Relaxed point defects in Cs2PdC2 (P-3m1)

Each is one defect in a periodic cell, named by the atoms that it adds and removes. Nearby atoms may have rearranged, and its site needn't be the most stable one. Unless it was free, the lattice is the bulk crystal's, which may come from another functional.

One interstitial K atom (C20Cs20KPd10, charge +1), relaxed in r2SCAN:
51
Lattice="-11.3562 0 0 -2.8391 -4.9174 10.5573 -5.6781 9.8348 5.2787" pbc="T T T"
K -8.517 1.6 1.189
C -11.196 0.067 1.98
C -5.845 0.078 1.959
C -11.229 0.051 3.246
C -5.801 0.068 3.224
C -8.522 4.798 3.247
C -14.196 4.91 3.24
Cs -2.835 1.616 3.938
Cs -11.371 6.568 3.869
Cs -5.679 6.562 3.873
Cs -8.525 1.688 4.65
Pd -5.702 0.039 5.233
Pd -14.19 4.852 5.247
Pd -11.328 -0.004 5.26
Pd -8.532 4.95 5.258
Cs -2.94 -1.603 6.672
Cs -8.53 8.29 6.732
Cs -8.405 -1.679 6.759
Cs -11.377 3.299 6.845
Cs -14.183 7.968 6.787
Cs -5.659 3.313 6.876
C -5.684 0.026 7.245
C -11.352 -0.045 7.263
C -14.192 4.817 7.257
C -8.524 4.992 7.264
Cs -11.387 -3.32 8.266
C -11.352 -0.091 8.527
C -5.697 0.016 8.509
C -14.195 4.848 8.521
C -8.521 4.957 8.529
Cs -5.673 -3.298 9.106
Cs -14.171 1.568 9.12
Cs -17.053 6.58 9.083
Cs -11.355 6.564 9.142
Cs -8.566 1.616 9.181
Pd -14.101 -4.868 10.531
Pd -8.634 -4.865 10.511
Pd -11.359 -0.184 10.529
Pd -5.696 0.034 10.515
Pd -14.182 4.873 10.527
Pd -8.544 4.915 10.54
Cs -17.028 3.182 11.913
Cs -11.362 3.165 12.02
Cs -14.356 -1.571 12.096
Cs -8.359 -1.577 12.11
C -11.357 -0.21 12.541
C -5.684 0.033 12.534
C -14.18 4.88 12.529
C -8.542 4.894 12.544
C -14.22 4.913 13.793
C -8.509 4.912 13.808
